Relaxed surfaces of GaSiCuSe4 (I-4)

Miller indices refer to the conventional cell with roughly a = 5.3 Å, c = 11.6 Å. A slab's termination, or an adsorbate's site, needn't be the most stable one. Unless it was free, the lattice is the bulk crystal's, which may come from another functional.

A (001) slab with CO added as an adsorbate (1 C, 4 Cu, 4 Ga, 1 O, 16 Se and 4 Si atoms), relaxed in r2SCAN with the first 15 atoms held:
30
Lattice="7.5055 0 0 0 7.5055 0 0 0 25.4262" pbc="T T F"
Cu 5.629 5.629 6.851
Se 7.499 1.756 7.168
Se 3.759 1.996 7.168
Se 3.467 5.552 7.218
Se 0.285 5.707 7.218
Si 0.016 0.059 8.649
Si 3.737 3.693 8.649
Ga 3.733 0.099 8.65
Ga 0.02 3.653 8.65
Se 1.781 0.117 10.132
Se 1.971 3.636 10.132
Se 5.544 3.863 10.084
Se 5.714 7.396 10.084
Cu 5.629 1.876 11.463
Cu 1.876 5.629 11.463
Se 3.648 1.803 12.834
Se 0.107 1.951 12.833
Se 7.421 5.525 12.848
Se 3.864 5.736 12.809
Si 3.784 0.003 14.276
Ga 7.409 0.006 14.291
Si 7.48 3.729 14.294
Ga 3.858 3.774 14.273
Se 1.831 3.899 15.712
Se 1.937 7.371 15.705
Se 5.487 0.006 15.759
Se 5.761 3.753 15.759
Cu 2.502 1.901 16.721
C 3.521 1.938 18.22
O 4.151 1.957 19.163

A (001) slab (4 Cu, 4 Ga, 16 Se and 4 Si atoms), relaxed in r2SCAN with the first 15 atoms held:
28
Lattice="7.5055 0 0 0 7.5055 0 0 0 25.4262" pbc="T T F"
Cu 5.629 5.629 6.851
Se 7.499 1.756 7.168
Se 3.759 1.996 7.168
Se 3.467 5.552 7.218
Se 0.285 5.707 7.218
Si 0.016 0.059 8.649
Si 3.737 3.693 8.649
Ga 3.733 0.099 8.65
Ga 0.02 3.653 8.65
Se 1.781 0.117 10.132
Se 1.971 3.636 10.132
Se 5.544 3.863 10.084
Se 5.714 7.396 10.084
Cu 5.629 1.876 11.463
Cu 1.876 5.629 11.463
Se 3.641 1.79 12.847
Se 0.108 1.958 12.841
Se 7.388 5.532 12.796
Se 3.868 5.723 12.794
Ga 3.852 3.774 14.278
Si 7.444 3.765 14.278
Si 3.812 7.488 14.279
Ga 7.407 7.484 14.277
Se 1.797 4.039 15.708
Se 1.951 7.225 15.713
Se 5.749 3.739 15.759
Se 5.509 7.505 15.76
Cu 1.874 1.879 16.089

A (001) slab (4 Cu, 4 Ga, 16 Se and 4 Si atoms), relaxed in HSE06+D4 with the first 15 atoms held:
28
Lattice="7.5055 0 0 0 7.5055 0 0 0 25.4262" pbc="T T F"
Cu 5.629 5.629 6.851
Se 7.499 1.756 7.168
Se 3.759 1.996 7.168
Se 3.467 5.552 7.218
Se 0.285 5.707 7.218
Si 0.016 0.059 8.649
Si 3.737 3.693 8.649
Ga 3.733 0.099 8.65
Ga 0.02 3.653 8.65
Se 1.781 0.117 10.132
Se 1.971 3.636 10.132
Se 5.544 3.863 10.084
Se 5.714 7.396 10.084
Cu 5.629 1.876 11.463
Cu 1.876 5.629 11.463
Se 7.349 5.526 12.718
Se 3.91 5.732 12.718
Se 3.601 1.786 12.767
Se 0.152 1.967 12.767
Ga 3.851 3.771 14.169
Si 7.443 3.765 14.183
Si 3.816 7.494 14.183
Ga 7.408 7.487 14.169
Se 1.794 4.045 15.577
Se 1.959 7.213 15.577
Se 5.515 0.026 15.65
Se 5.743 3.727 15.65
Cu 1.876 1.876 16.02

A (001) slab with CO added as an adsorbate (1 C, 4 Cu, 4 Ga, 1 O, 16 Se and 4 Si atoms), relaxed in HSE06+D4 with the first 15 atoms held:
30
Lattice="7.5055 0 0 0 7.5055 0 0 0 25.4262" pbc="T T F"
Cu 5.629 5.629 6.851
Se 7.499 1.756 7.168
Se 3.759 1.996 7.168
Se 3.467 5.552 7.218
Se 0.285 5.707 7.218
Si 0.016 0.059 8.649
Si 3.737 3.693 8.649
Ga 3.733 0.099 8.65
Ga 0.02 3.653 8.65
Se 1.781 0.117 10.132
Se 1.971 3.636 10.132
Se 5.544 3.863 10.084
Se 5.714 7.396 10.084
Cu 5.629 1.876 11.463
Cu 1.876 5.629 11.463
Se 7.351 5.516 12.72
Se 3.607 1.797 12.758
Se 0.142 1.954 12.758
Se 3.88 5.74 12.763
Si 3.783 0.023 14.197
Ga 3.848 3.751 14.182
Si 7.472 3.753 14.176
Ga 7.404 7.478 14.162
Se 5.505 0.015 15.648
Se 5.766 3.732 15.645
Se 1.813 3.913 15.575
Se 1.93 7.325 15.582
Cu 1.265 1.847 16.546
C 0.147 1.812 18.026
O 6.991 1.799 18.935
